Relaxed surfaces of SrBi2Nb2O9 (I4/mmm)

Miller indices refer to the conventional cell with roughly a = 3.9 Å, c = 24.6 Å. A slab's termination, or an adsorbate's site, needn't be the most stable one. Unless it was free, the lattice is the bulk crystal's, which may come from another functional.

A (105) slab (16 Bi, 16 Nb, 72 O and 8 Sr atoms), relaxed in r2SCAN with the first 42 atoms held:
112
Lattice="7.8179 0 0 -1.9545 15.7066 0 0 0 27.6408" pbc="T T F"
O 1.954 8.692 11.95
O 5.863 8.692 11.95
Nb 0 8.862 12.086
Nb 3.909 8.862 12.086
Sr 1.954 5.978 12.29
Sr 5.863 5.978 12.29
Bi 1.954 12.269 12.297
Bi 5.863 12.269 12.297
Bi 0 15.394 12.284
Bi 3.909 15.394 12.284
Nb 0 3.094 12.495
Nb 3.909 3.094 12.495
O 1.954 3.265 12.63
O 5.863 3.265 12.63
O 0 13.224 13.055
O 3.909 13.224 13.055
O 0 10.329 13.251
O 3.909 10.329 13.251
O 0 7.476 13.48
O 3.909 7.476 13.48
O 0 4.762 13.82
O 3.909 4.762 13.82
O 0 2.049 14.16
O 3.909 2.049 14.16
O 1.954 14.902 14.39
O 5.863 14.902 14.39
O 1.954 12.008 14.585
O 5.863 12.008 14.585
O 1.954 6.26 15.011
O 5.863 6.26 15.011
Nb 0 6.43 15.146
Nb 3.909 6.43 15.146
Bi 0 12.962 15.344
Bi 3.909 12.962 15.344
Sr 1.954 3.546 15.35
Sr 5.863 3.546 15.35
Bi 1.954 9.837 15.357
Bi 5.863 9.837 15.357
Nb 0 0.662 15.555
Nb 3.909 0.662 15.555
O 1.954 0.833 15.69
O 5.863 0.833 15.69
O -0.034 9.64 7.783
O 0.002 6.621 7.966
O 3.92 6.976 8.146
O 0.064 0.764 8.345
O 3.919 0.947 8.403
O 0.024 3.65 8.517
O 2.159 11.172 8.468
O 5.627 11.157 8.494
O -0.055 13.015 8.508
O 3.855 3.891 8.562
Sr 1.815 8.098 8.845
Sr 6.026 8.141 8.838
Nb 0.122 11.161 8.753
Nb 3.927 11.212 9.212
Bi -1.809 14.557 9.213
Bi 1.98 14.735 9.234
Bi 6.537 2.015 9.285
Bi 2.671 2.324 9.337
Nb 0.031 5.345 9.263
Nb 3.951 5.626 9.406
O 5.907 5.662 9.649
O 1.923 5.675 9.655
O 0.025 15.349 10.082
O 3.914 15.472 10.111
O 3.899 9.641 10.176
O 0.037 10.609 10.527
O 3.919 12.511 10.459
O 0 7.61 10.551
O 3.91 7.072 10.879
O -0.141 1.679 11.201
O 3.879 4.415 11.16
O -0.01 4.559 11.211
O 3.739 1.616 11.262
O 1.933 14.383 11.572
O 5.891 14.386 11.582
O 0.022 10.848 16.069
O 3.882 10.845 16.059
O 3.919 4.966 16.43
O 4.05 7.846 16.44
O 0.17 7.908 16.379
O 0.03 5.11 16.481
O -0.001 2.452 16.762
O 3.909 1.915 17.09
O 1.917 14.622 17.114
O 5.854 12.72 17.182
O 5.858 9.759 17.529
O 5.873 15.59 17.465
O 1.929 9.882 17.559
O 1.986 3.849 17.986
O 5.82 3.862 17.992
Nb -0.042 3.898 18.235
Bi 1.238 7.2 18.304
Nb 3.878 4.18 18.378
Bi 5.19 7.51 18.356
Bi -0.025 10.496 18.407
Bi 3.763 10.674 18.428
Nb 5.846 14.02 18.428
Sr 2.094 1.427 18.796
Sr 5.701 1.383 18.803
Nb 1.832 14.07 18.888
O 0.054 5.634 19.078
O 3.885 5.875 19.124
O 2.01 12.216 19.133
O 4.145 14.075 19.147
O -0.01 8.578 19.238
O -0.205 14.059 19.173
O 3.845 8.761 19.295
O -0.011 2.549 19.494
O 3.906 2.904 19.675
O 1.989 15.591 19.858

A (105) slab (8 Bi, 8 Nb, 36 O and 4 Sr atoms), relaxed in r2SCAN with the first 28 atoms held:
56
Lattice="3.9089 0 0 -1.9545 15.7066 0 0 0 29.7919" pbc="T T F"
Bi 0 10.53 11.944
Sr 1.954 1.114 11.95
Bi 1.954 7.405 11.957
Nb 1.954 13.937 12.155
O 0 14.107 12.29
O 0 8.359 12.715
O 0 5.465 12.911
O 0 2.612 13.141
O 1.954 15.605 13.48
O 1.954 12.891 13.82
O 1.954 10.038 14.05
O 1.954 7.143 14.246
O 1.954 1.396 14.671
Nb 0 1.566 14.806
Bi 1.954 4.973 15.017
Bi 0 8.098 15.004
Sr 0 14.389 15.011
Nb 1.954 11.505 15.215
O 0 11.675 15.35
O 0 5.927 15.776
O 0 3.032 15.971
O 0 0.18 16.201
O 1.954 13.173 16.541
O 1.954 10.459 16.881
O 1.954 7.606 17.11
O 1.954 4.711 17.306
O 0 14.67 17.731
Nb 1.954 14.841 17.866
O 0 2.523 7.818
O 1.954 15.088 7.859
O 1.954 12.545 8.374
Bi 0 14.007 8.84
Nb 0 1.047 8.881
Bi 1.954 10.57 8.891
Sr 1.954 3.76 9.003
O 1.954 0.793 9.132
O 0 10.833 9.768
O 0 4.933 10.023
O 0 2.158 10.489
O 1.954 15.044 10.529
O 1.954 9.418 11.09
O 1.954 12.224 11.319
O 1.954 3.759 11.555
Nb 0 4.055 11.718
Bi 0 5.612 17.996
Sr 0 12.159 18.03
Bi 1.954 2.472 18.089
Nb 1.954 9.153 18.221
O 0 8.936 18.41
O 0 0.811 18.71
O 0 3.584 18.788
O 1.954 13.421 19.235
O 1.954 10.227 19.796
O 0 12.024 20.446
Nb 1.954 12.005 20.784
O 1.954 12.212 22.471

A (101) slab (6 Bi, 6 Nb, 27 O and 3 Sr atoms), relaxed in r2SCAN with the first 14 atoms held:
42
Lattice="3.9089 0 0 -1.9545 12.4506 0 0 0 26.508" pbc="T T F"
Bi 0 4.254 11.56
O 1.954 5.458 11.752
O 0 7.576 12.089
Nb 0 9.426 12.383
O 1.954 9.641 12.417
O 0 11.53 12.717
O 0 0.969 13.017
Nb 1.954 1.184 13.051
O 1.954 3.034 13.345
O 0 5.151 13.682
Bi 1.954 6.356 13.874
O 0 9.334 14.347
Sr 1.954 11.223 14.647
O 1.954 0.662 14.948
Bi 0 4.713 7.756
O 1.954 5.941 7.885
O 1.954 10.152 8.192
O 1.954 3.253 8.284
O 0 12.164 8.335
O 0 8.195 8.605
Nb 0 10.035 8.56
Nb 1.954 1.458 9.025
O 0 1.558 9.062
O 0 5.547 9.71
Bi 1.954 6.961 9.777
O 0 10.245 10.381
O 1.954 1.203 10.897
Sr 1.954 11.865 10.994
O 1.954 4.97 15.614
Bi 0 3.451 15.876
O 0 7.077 16.298
O 1.954 9.144 16.367
O 0 11.033 16.497
Nb 0 8.995 16.555
O 0 0.46 16.869
O 1.954 2.544 16.951
Nb 1.954 0.617 17.064
Bi 1.954 5.931 17.458
O 0 4.692 17.605
O 0 9.123 18.392
Sr 1.954 10.832 18.538
O 0 12.417 18.79

A (103) slab (12 Bi, 12 Nb, 54 O and 6 Sr atoms), relaxed in r2SCAN with the first 30 atoms held:
84
Lattice="7.8179 0 0 -1.9545 13.6227 0 0 0 25.985" pbc="T T F"
O 0 9.417 11.228
O 3.909 9.417 11.228
Bi 0 1.084 11.586
Bi 3.909 1.084 11.586
O 1.954 2.185 12.11
O 5.863 2.185 12.11
O 1.954 11.143 12.052
O 5.863 11.143 12.052
Nb 0 11.34 12.145
Nb 3.909 11.34 12.145
O 0 6.849 12.169
O 3.909 6.849 12.169
O 0 4.12 13.033
O 3.909 4.12 13.033
Sr 1.954 8.575 12.992
Sr 5.863 8.575 12.992
O 0 13.03 12.952
O 3.909 13.03 12.952
Nb 0 5.811 13.84
Nb 3.909 5.811 13.84
O 0 10.302 13.816
O 3.909 10.302 13.816
O 0 1.343 13.875
O 3.909 1.343 13.875
O 1.954 6.007 13.933
O 5.863 6.007 13.933
Bi 1.954 2.444 14.399
Bi 5.863 2.444 14.399
O 0 7.734 14.757
O 3.909 7.734 14.757
O 6.514 0.504 7.671
O -1.161 11.763 7.71
O 1.89 12.049 7.666
Bi 0.147 2.666 8.054
Bi 3.897 2.763 8.181
O 1.565 0.919 8.268
Nb 0.138 12.755 8.373
O 5.815 3.631 8.535
Nb 3.404 13.017 8.464
O 1.991 3.784 8.6
O 0.021 8.549 8.719
O 3.918 8.591 8.722
O 4.16 0.611 9.122
Sr 1.956 9.93 9.509
Sr 5.909 10.018 9.45
O -0.107 5.591 9.692
O 3.894 5.6 9.754
O 3.974 12.018 9.944
O -0.097 2.742 10.132
O 0.118 12.104 10.118
Nb 0.014 7.434 10.179
Nb 3.947 7.486 10.196
O 3.853 2.934 10.298
O 1.958 7.566 10.43
O 5.868 7.617 10.44
Bi 6.079 4.331 10.576
Bi 2.25 4.414 10.7
Bi 1.659 12.736 15.285
Bi 5.647 12.82 15.409
O 5.859 9.534 15.545
O 1.95 9.585 15.555
O 2.01 0.594 15.687
Nb -0.038 9.665 15.789
Nb 3.895 9.717 15.806
O 5.961 0.786 15.853
O 3.79 5.046 15.867
O -0.065 5.133 16.041
O 0.014 11.55 16.231
O 4.016 11.559 16.293
Sr 5.818 7.133 16.535
Sr 1.953 7.221 16.476
O 1.703 2.917 16.863
O -0.009 8.56 17.263
O 3.888 8.601 17.265
O 1.918 13.367 17.385
Nb 0.505 4.134 17.521
O -1.906 13.52 17.45
Nb 3.771 4.396 17.612
O 4.298 2.609 17.717
Bi 1.966 0.765 17.804
Bi 5.717 0.862 17.931
O 7.167 3.024 18.314
O 2.019 5.101 18.319
O 5.07 5.388 18.275

A (310) slab (18 Bi, 18 Nb, 81 O and 9 Sr atoms), relaxed in r2SCAN with the first 48 atoms held:
126
Lattice="12.3611 0 0 6.1806 12.2962 0 0 0 26.525" pbc="T T F"
O 5.563 1.913 11.408
O 11.743 1.913 11.408
O 5.563 6.148 11.408
O 11.743 6.148 11.408
O 5.563 10.383 11.408
O 11.743 10.383 11.408
O 3.708 0 12.026
Sr 9.889 0 12.026
Nb 3.708 2.131 12.026
O 3.708 4.004 12.026
Bi 9.889 4.929 12.026
Bi 3.708 7.368 12.026
O 9.889 8.293 12.026
Nb 9.889 10.166 12.026
O 1.854 1.913 12.644
O 8.035 1.913 12.644
O 8.035 6.148 12.644
O 14.215 6.148 12.644
O 8.035 10.383 12.644
O 14.215 10.383 12.644
O 0 0 13.263
Sr 6.181 0 13.263
Nb 12.361 2.131 13.263
O 12.361 4.004 13.263
Bi 6.181 4.929 13.263
Bi 12.361 7.368 13.263
O 6.181 8.293 13.263
Nb 6.181 10.166 13.263
O 4.326 1.913 13.881
O 10.507 1.913 13.881
O 4.326 6.148 13.881
O 10.507 6.148 13.881
O 10.507 10.383 13.881
O 16.688 10.383 13.881
Sr 2.472 0 14.499
O 8.653 0 14.499
Nb 8.653 2.131 14.499
O 8.653 4.004 14.499
Bi 14.833 4.929 14.499
Bi 8.653 7.368 14.499
O 14.833 8.293 14.499
Nb 14.833 10.166 14.499
O 6.799 1.913 15.117
O 12.979 1.913 15.117
O 6.799 6.148 15.117
O 12.979 6.148 15.117
O 6.799 10.383 15.117
O 12.979 10.383 15.117
O 3.39 1.548 7.357
O 9.653 10.775 7.366
O 4.416 6.258 7.807
O 16.365 10.246 7.76
Sr 14.715 12.029 8.238
O 9.133 7.997 8.304
Nb 8.658 9.727 8.403
O 12.71 2.033 8.451
Nb 2.276 2.361 8.455
Bi 15.41 7.611 8.469
O 2.633 4.13 8.643
O 6.772 10.071 8.649
Bi 8.662 4.834 8.817
O 6.698 1.57 8.869
O 12.92 10.592 8.946
O 12.991 6.245 8.997
Sr 10.92 12.224 9.012
O 6.918 6.037 9.138
Nb 17.308 10.273 9.313
Bi 4.931 5.027 9.404
O 17.497 12.251 9.511
Nb 11.151 2.039 9.631
O 10.77 3.855 9.583
O 9.311 1.595 9.663
Bi 11.556 7.549 9.777
O 4.591 8.376 9.762
O 2.908 1.665 10.095
O 9.224 10.452 10.082
O 15.481 6.212 10.227
O 15.407 10.554 10.179
O 9.343 6.171 10.28
O 7.875 3.788 10.482
Nb 7.298 1.892 10.575
Bi 13.673 5.01 10.619
Nb 13.57 10.244 10.677
Bi 7.389 7.344 10.829
O 13.429 8.323 10.785
O 7.492 0.027 10.935
Sr 7.403 12.17 10.96
Sr 11.139 0.126 15.565
O 11.05 12.269 15.59
O 5.113 3.973 15.74
Bi 11.153 4.953 15.696
Nb 4.972 2.052 15.848
Bi 4.869 7.286 15.906
Nb 11.244 10.405 15.95
O 10.667 8.508 16.043
O 9.199 6.126 16.245
O 3.134 1.742 16.346
O 3.061 6.084 16.298
O 9.318 1.844 16.443
O 15.633 10.631 16.43
Bi 6.986 4.747 16.748
O 13.95 3.92 16.763
O 7.772 8.442 16.942
Nb 7.391 10.258 16.894
O 9.231 10.701 16.862
O 1.045 0.045 17.014
Bi 13.611 7.269 17.121
Nb 1.234 2.023 17.212
O 11.624 6.26 17.387
Sr 7.621 0.072 17.513
O 5.55 6.052 17.528
O 5.622 1.704 17.579
Bi 9.88 7.462 17.708
O 11.844 10.726 17.656
O 11.769 2.226 17.876
O 15.909 8.166 17.882
Nb 9.883 2.569 18.122
Bi 3.131 4.685 18.056
Nb 16.265 9.936 18.07
O 5.831 10.263 18.074
O 9.409 4.299 18.221
Sr 3.827 0.268 18.287
O 14.126 6.038 18.718
O 2.177 2.05 18.765
O 8.888 1.521 19.159
O 15.151 10.748 19.168
